Relaxed structures from a DFT study of an O vacancy near the interface of SiO2 on the polar faces of GaN

They can include metastable forms and reference structures, such as a clean host or a free molecule. Learned potentials proposed many of the starting structures, and made any amorphous part.

A periodic cell (Ga158H12N150O145Si66, charge +1, net moment 1 μB), relaxed in HSE06:
531
Lattice="11.0371 11.4701 0 -11.9201 11.4701 0 0.483 -0.349 25.1699" pbc="T T T"
N -9.171 8.87 0.444
N -3.013 7.224 0.511
N 2.302 8.867 0.451
N -3.46 18.697 0.521
N -6.879 11.137 0.613
N 4.598 11.136 0.613
N -2.092 4.203 0.71
N 3.228 5.752 0.727
N 0.123 6.496 0.736
N -6.06 8.035 0.694
N 5.415 8.036 0.697
N -2.535 15.674 0.709
N 5.812 16.372 0.749
N 2.788 17.225 0.72
N -0.319 17.97 0.728
N -0.765 9.585 0.837
N -5.668 16.371 0.75
N -1.205 21.056 0.834
N -1.16 1.208 0.916
N 1.016 3.488 0.863
N -3.753 10.374 0.854
N 7.725 10.375 0.857
N 1.453 11.95 0.86
N -10.025 11.95 0.859
N -1.603 12.679 0.915
N -4.717 13.416 0.906
N 6.762 13.417 0.905
N 0.574 14.959 0.857
N -7.803 14.211 0.975
N 3.676 14.212 0.972
Ga -7.4 9.371 1.219
Ga 4.077 9.371 1.222
Ga -3.459 5.454 1.267
Ga 1.885 7.079 1.274
Ga -1.219 7.756 1.261
Ga -4.273 8.568 1.328
Ga 7.202 8.569 1.333
Ga -10.444 10.109 1.323
Ga 1.031 10.11 1.33
Ga -3.903 16.923 1.269
Ga 1.444 18.554 1.265
Ga -1.661 19.228 1.259
Ga -2.495 2.452 1.443
Ga 2.77 4.013 1.443
Ga -0.351 4.756 1.376
Ga 5.004 6.223 1.374
Ga -5.157 11.604 1.392
Ga 6.322 11.606 1.391
Ga -8.195 12.373 1.359
Ga 3.283 12.375 1.357
Ga -2.938 13.923 1.443
Ga 2.328 15.487 1.437
Ga -0.793 16.229 1.368
Ga 4.563 17.696 1.371
Ga 0.569 1.722 1.507
Ga -2.02 10.91 1.5
Ga 9.461 10.91 1.5
Ga 0.125 13.195 1.504
Ga -6.034 14.677 1.53
Ga 5.446 14.678 1.527
N -7.378 9.339 3.22
N 4.098 9.338 3.222
N 1.464 18.54 3.247
N -1.663 19.268 3.248
N -0.325 4.743 3.333
N -3.409 5.517 3.259
N -6.482 6.279 3.311
N 4.995 6.277 3.315
N 1.906 7.068 3.254
N -1.22 7.797 3.25
N -4.278 8.557 3.282
N 7.198 8.557 3.284
N -10.449 10.092 3.286
N 1.028 10.091 3.289
N -8.233 12.38 3.339
N 3.245 12.382 3.336
N -0.768 16.215 3.326
N -3.854 16.986 3.26
N 0.591 1.698 3.428
N -2.516 2.458 3.395
N 2.775 3.998 3.377
N -2.053 10.867 3.423
N 9.426 10.868 3.423
N -5.158 11.611 3.352
N 6.32 11.612 3.35
N 0.148 13.17 3.424
N -2.96 13.928 3.395
N -6.041 14.682 3.443
N 5.439 14.683 3.44
N 2.333 15.471 3.37
Ga 3.226 5.794 3.945
Ga 0.127 6.545 3.904
Ga -2.963 7.281 3.939
Ga -6.054 8.072 3.918
Ga 5.423 8.07 3.92
Ga -9.12 8.837 3.926
Ga 2.357 8.836 3.929
Ga -0.731 9.561 3.949
Ga 2.784 17.267 3.938
Ga -0.313 18.016 3.897
Ga -3.406 18.75 3.937
Ga -1.171 21.032 3.948
Ga -1.181 1.19 4.029
Ga 1.008 3.493 4.003
Ga -2.098 4.259 3.967
Ga -5.152 5.021 3.976
Ga -3.833 10.335 3.974
Ga 7.646 10.335 3.971
Ga -6.924 11.099 3.959
Ga 4.554 11.099 3.955
Ga -10 11.868 3.967
Ga 1.477 11.87 3.963
Ga -1.625 12.661 4.027
Ga -4.719 13.39 4.013
Ga 6.761 13.392 4.01
Ga -7.825 14.17 4
Ga 3.654 14.173 3.992
Ga 0.566 14.967 3.994
Ga -2.539 15.73 3.965
Ga -5.596 16.488 3.981
N 1.011 3.481 5.939
N -2.097 4.258 5.921
N -5.157 5.023 5.925
N 3.243 5.788 5.891
N 0.139 6.545 5.878
N -2.958 7.294 5.905
N -6.036 8.072 5.891
N 5.44 8.068 5.893
N -9.113 8.848 5.888
N 2.363 8.846 5.891
N -0.721 9.576 5.904
N -3.825 10.34 5.931
N 7.652 10.339 5.928
N -6.916 11.107 5.924
N 4.561 11.106 5.918
N -10.012 11.872 5.924
N 1.464 11.873 5.918
N 6.754 13.404 5.947
N -7.823 14.182 5.95
N 3.657 14.186 5.941
N 0.568 14.954 5.929
N -2.54 15.728 5.917
N -5.602 16.491 5.93
N 2.803 17.261 5.883
N -0.302 18.015 5.87
N -3.403 18.762 5.901
N -1.162 21.047 5.902
N -1.177 1.18 5.978
N -1.621 12.65 5.977
N -4.727 13.403 5.951
Ga -2.52 2.464 6.548
Ga 2.775 4.017 6.538
Ga -0.322 4.756 6.519
Ga 1.918 7.057 6.499
Ga -1.196 7.811 6.538
Ga -8.25 12.382 6.542
Ga 3.228 12.386 6.529
Ga -2.964 13.936 6.546
Ga 5.439 14.706 6.544
Ga 2.331 15.491 6.526
Ga -0.765 16.229 6.515
Ga 1.477 18.529 6.494
Ga -1.638 19.279 6.529
Ga 0.606 1.688 6.569
Ga -3.409 5.527 6.591
Ga -6.478 6.294 6.558
Ga 4.999 6.291 6.566
Ga -4.276 8.565 6.568
Ga 7.202 8.563 6.565
Ga -7.351 9.328 6.566
Ga 4.127 9.327 6.56
Ga -10.449 10.095 6.562
Ga 1.028 10.098 6.558
Ga -2.049 10.838 6.554
Ga 9.428 10.839 6.551
Ga -5.147 11.615 6.567
Ga 6.332 11.615 6.557
Ga 0.162 13.164 6.56
Ga -6.043 14.703 6.553
Ga -3.853 16.995 6.591
N 1.941 7.065 8.432
N 1.499 18.535 8.424
N 0.625 1.687 8.545
N 2.756 4.04 8.478
N -0.33 4.745 8.463
N -6.465 6.294 8.521
N 5.008 6.29 8.533
N -1.198 7.821 8.497
N -4.261 8.571 8.536
N 7.213 8.569 8.532
N -7.333 9.329 8.542
N 4.144 9.328 8.535
N -10.446 10.103 8.538
N 1.034 10.11 8.536
N -2.021 10.828 8.512
N 9.448 10.831 8.507
N -5.13 11.621 8.523
N 6.344 11.622 8.511
N -8.25 12.39 8.494
N 3.226 12.397 8.478
N 0.18 13.166 8.531
N -2.973 13.928 8.482
N 8.507 13.925 8.485
N -6.05 14.711 8.503
N 5.434 14.714 8.494
N 2.31 15.512 8.463
N -0.774 16.217 8.459
N -1.646 19.286 8.481
N -3.421 5.522 8.561
N -3.869 16.988 8.56
Ga 0.172 6.543 8.999
Ga -1.635 12.651 9.041
Ga -7.845 14.216 9.048
Ga 3.633 14.224 9.026
Ga -0.271 18.017 8.993
Ga 1.01 3.514 9.12
Ga -2.088 4.226 9.132
Ga 2.353 8.818 9.122
Ga -6.908 11.147 9.111
Ga 4.565 11.15 9.088
Ga 9.843 12.646 9.052
Ga -4.736 13.426 9.136
Ga 6.741 13.423 9.128
Ga 0.566 14.989 9.118
Ga -2.53 15.699 9.133
Ga 1.911 20.282 9.133
Ga 3.235 5.801 9.168
Ga -2.949 7.3 9.196
Ga -5.998 8.043 9.2
Ga 5.477 8.043 9.197
Ga -0.703 9.563 9.212
Ga -3.785 10.352 9.175
Ga 7.684 10.352 9.167
Ga -9.974 11.864 9.188
Ga 1.499 11.88 9.167
Ga -5.639 16.47 9.233
Ga 5.842 16.475 9.223
Ga 2.798 17.272 9.153
Ga -3.392 18.767 9.188
Ga -1.159 21.028 9.2
N 0.236 6.538 10.871
N -1.624 12.655 10.948
N -7.91 14.252 10.933
N 3.571 14.261 10.909
N -0.209 18.016 10.862
N 9.856 12.651 10.967
N 0.952 3.511 11.13
N -2.1 4.192 11.076
N 3.24 5.812 11.102
N -9.088 8.826 11.082
N 2.392 8.84 11.073
N -3.711 10.378 11.118
N 7.737 10.38 11.112
N -6.924 11.171 11.082
N 4.539 11.179 11.05
N -4.769 13.431 11.087
N 6.702 13.421 11.084
N 0.508 14.986 11.131
N -2.542 15.669 11.077
N 2.814 17.274 11.073
N -2.947 7.284 11.181
N -5.977 8.07 11.224
N 5.491 8.072 11.224
N 1.519 11.916 11.248
N 5.793 16.446 11.238
N -3.396 18.75 11.169
N -1.117 20.962 11.208
N -0.628 9.495 11.26
N -9.956 11.89 11.278
N -5.694 16.444 11.253
Ga 0.554 1.683 11.46
Ga -7.331 9.366 11.46
Ga 4.15 9.38 11.457
Ga 0.097 13.162 11.475
Ga -0.363 4.861 11.592
Ga -0.804 16.345 11.592
Ga -1.112 7.618 11.657
Ga -1.921 10.888 11.735
Ga 9.53 10.873 11.728
Ga -5.1 11.632 11.708
Ga 6.35 11.626 11.701
Ga -8.135 12.535 11.728
Ga 3.333 12.547 11.685
Ga -2.97 13.877 11.699
Ga 8.502 13.872 11.703
Ga -6.176 14.6 11.709
Ga 5.302 14.609 11.672
Ga 2.318 15.517 11.748
Ga -1.559 19.091 11.653
Ga 2.756 4.037 11.761
Ga -3.439 5.457 11.752
Ga 1.904 7.046 11.759
Ga -3.883 16.928 11.758
Ga 1.471 18.494 11.766
Ga -4.196 8.636 11.894
Ga 7.281 8.626 11.87
Ga 1.152 10.091 11.897
Ga 0.644 21.509 11.907
Ga 4.93 6.294 11.954
Ga 4.488 17.762 11.952
O -0.831 6.002 13.073
O -1.288 17.498 13.063
O -7.053 13.509 13.188
O 4.397 13.482 13.161
H 2.716 3.958 13.29
H 1.658 7.121 13.281
O -1.158 11.469 13.33
H 2.301 15.417 13.275
H 1.259 18.381 13.277
O 5.986 11.106 13.386
O -5.368 11.222 13.418
O 10.181 11.398 13.367
O -3.022 13.345 13.425
O 8.381 13.342 13.429
O -3.296 5.274 13.537
O -3.745 16.778 13.546
O 2.002 10.069 13.611
O 0.971 21.163 13.645
O -4.077 8.938 13.691
O 7.413 8.914 13.678
O 4.738 6.414 13.789
O 4.321 17.828 13.781
Si -1.88 5.52 14.236
Si -2.322 17.016 14.237
Si -2.198 12.273 14.306
Si 9.189 12.262 14.318
Si -4.511 10.318 14.433
Si 6.914 10.269 14.398
Si 4.407 13.815 14.762
Si -7.004 13.86 14.798
O -1.383 4.169 14.944
Si -9.176 9.445 14.946
O -3.19 11.147 14.931
O 5.589 14.918 14.932
O -5.898 15.062 14.889
O -1.825 15.654 14.928
O 2.688 19.523 14.943
Si 2.415 9.468 15.018
O -8.063 10.633 14.981
O 8.13 11.191 14.961
O 3.193 8.091 15.062
Si 3.456 18.112 15.116
Si 3.924 6.611 15.158
O 2.764 5.467 15.313
O -1.881 6.747 15.292
O -8.456 14.371 15.292
O 2.993 14.352 15.293
O 2.337 16.925 15.304
O -2.314 18.229 15.307
O -0.981 1.597 15.435
O -1.365 13.083 15.441
O 5.846 10.008 15.646
O 4.664 12.44 15.603
O 0.93 3.434 15.667
O -5.533 10.142 15.69
O -6.564 12.62 15.719
O 0.487 14.938 15.659
Si -0.641 3.11 15.909
Si 2.433 3.983 15.908
Si -1.076 14.609 15.903
Si 1.988 15.471 15.91
O -4.125 5.709 16.033
Si -6.851 11.039 15.978
O -4.575 17.229 16.049
Si 4.606 10.917 16.065
O 1.42 9.665 16.229
Si -5.168 15.706 16.186
Si 6.297 15.665 16.196
O 0.982 20.966 16.286
Si -2.997 6.838 16.445
O -6.713 6.707 16.527
Si -3.431 18.333 16.456
O 4.773 6.684 16.564
O -3.344 8.413 16.67
O 8.119 8.433 16.669
O 7.406 14.641 16.748
O -4.047 14.68 16.708
O -1.06 9.82 16.837
O -1.515 21.293 16.873
O -6.314 15.821 17.33
O 5.129 15.829 17.305
O -1.604 14.75 17.447
O -1.169 3.256 17.454
O 2.585 4.077 17.489
Si -2.538 9.571 17.483
Si 0.405 9.594 17.503
Si 8.935 9.571 17.503
O -7.327 10.789 17.498
O 2.14 15.538 17.493
Si -0.032 21.022 17.509
O 4.117 10.71 17.559
O -3.478 10.864 17.694
O 7.981 10.864 17.706
Si 4.793 17.329 17.848
Si 5.253 5.834 17.891
O -2.394 6.371 17.868
O -2.837 17.87 17.884
Si -3.122 14.59 18.043
Si -2.681 3.106 18.067
O 0.541 8.159 18.249
O 0.02 19.613 18.326
O -10.647 10.77 18.509
O 0.831 10.792 18.513
O -4.904 6.329 18.68
O 6.578 6.332 18.721
O -3.366 13.199 18.807
O 8.113 13.192 18.848
Si 2.691 4.81 18.905
O 4.029 5.732 18.932
Si 2.254 16.289 18.9
O 3.583 17.223 18.905
O -2.125 9.147 18.997
O 9.296 9.127 19.021
Si -7.108 11.268 19.026
Si -3.979 11.718 18.99
Si 7.507 11.709 19.016
O -3.138 4.271 19.105
O 1.414 5.775 19.148
Si -3.371 5.878 19.066
Si 4.371 11.249 19.096
O 5.908 11.707 19.133
O -3.575 15.747 19.093
Si -3.8 17.354 19.082
O -5.565 11.717 19.151
O 0.971 17.232 19.168
O -7.989 12.605 19.284
O 3.482 12.578 19.299
Si 0.958 7.269 19.555
Si 0.515 18.726 19.591
O 2.792 3.601 19.945
O 2.389 15.077 19.939
O -7.517 10.027 20.008
O 3.987 10.001 20.056
Si -10.796 11.272 20.051
Si 0.688 11.292 20.064
O 2.239 7.987 20.224
O 1.812 19.445 20.227
O 1.598 1.327 20.315
Si -2.103 10.056 20.347
O -3.396 11.01 20.331
O 1.157 12.817 20.319
Si -8.858 13.525 20.3
Si 2.626 13.536 20.309
O -2.904 6.551 20.449
Si 9.37 10.041 20.362
O 8.067 10.994 20.358
O -0.848 11.064 20.472
O 10.617 11.058 20.455
O -3.327 18.006 20.472
O -0.29 7.123 20.594
O -0.706 18.552 20.662
Si -8.661 9.321 20.927
Si 2.811 9.311 20.952
O -9.893 10.361 21.023
O 1.607 10.383 21.021
Si -1.744 7.323 21.275
Si -2.169 18.778 21.303
O -2.051 8.903 21.456
O -2.471 20.362 21.474
O 3.489 13.65 21.664
O -7.999 13.65 21.661
O -6.578 11.525 22.345
O 4.907 11.527 22.344
O -8.26 8.906 22.449
O 3.207 8.889 22.466
O -1.837 6.745 22.808
Si -7.104 12.962 22.801
Si 4.38 12.961 22.808
O -2.275 18.211 22.838
O -5.754 8.977 23.418
O 5.714 8.973 23.416
O 4.932 4.508 23.503
O 1.104 7.66 23.548
O 4.492 15.978 23.499
O 0.676 19.132 23.539
O -1.686 2.244 23.629
O -3.109 4.423 23.648
O -0.416 4.609 23.552
O 2.338 5.062 23.572
O -5.892 13.735 23.557
O -2.127 13.714 23.627
O 5.588 13.736 23.563
O -3.552 15.89 23.649
O -0.852 16.074 23.554
O 1.898 16.533 23.567
O -4.502 6.58 23.661
O 6.972 6.579 23.668
O 0.684 12.658 23.746
O 1.125 1.191 23.751
O 4.275 6.932 23.826
O -3.153 8.646 23.84
O 8.315 8.647 23.844
Si 2.284 8.699 23.806
Ga -5.871 10.719 23.782
O -1.565 10.661 23.839
Ga 5.606 10.715 23.785
O 9.911 10.662 23.84
O -4.126 11.232 23.819
O 7.35 11.231 23.822
O 3.838 18.405 23.818
Si 1.853 20.176 23.786
Ga 0.771 5.902 23.947
Si -2.947 7.061 23.941
O -9.803 10.215 23.877
O 1.672 10.212 23.879
Ga 0.33 17.377 23.937
O -8.221 12.529 23.96
O 3.258 12.521 23.96
Ga -5.314 15.488 23.965
Ga 6.166 15.494 23.966
Si -3.396 18.532 23.955
Ga -0.619 0.902 24.111
Si -1.68 3.781 24.057
Si 3.785 5.402 24.101
Si -5.736 7.577 24.095
Si 5.738 7.576 24.099
Ga -1.062 12.372 24.11
Si -2.122 15.251 24.055
Si 3.346 16.875 24.094
Si -3.029 10.178 24.256
Si 8.448 10.178 24.26
Si -9.598 11.762 24.272
Si 1.879 11.758 24.274
H 1.507 3.083 25.011
H -0.338 9.357 24.992
H 1.064 14.555 25.006
H -0.778 20.827 24.99
H -4.259 13.032 25.052
H 7.221 13.033 25.051
H -7.242 13.878 25.13
H 4.24 13.88 25.128
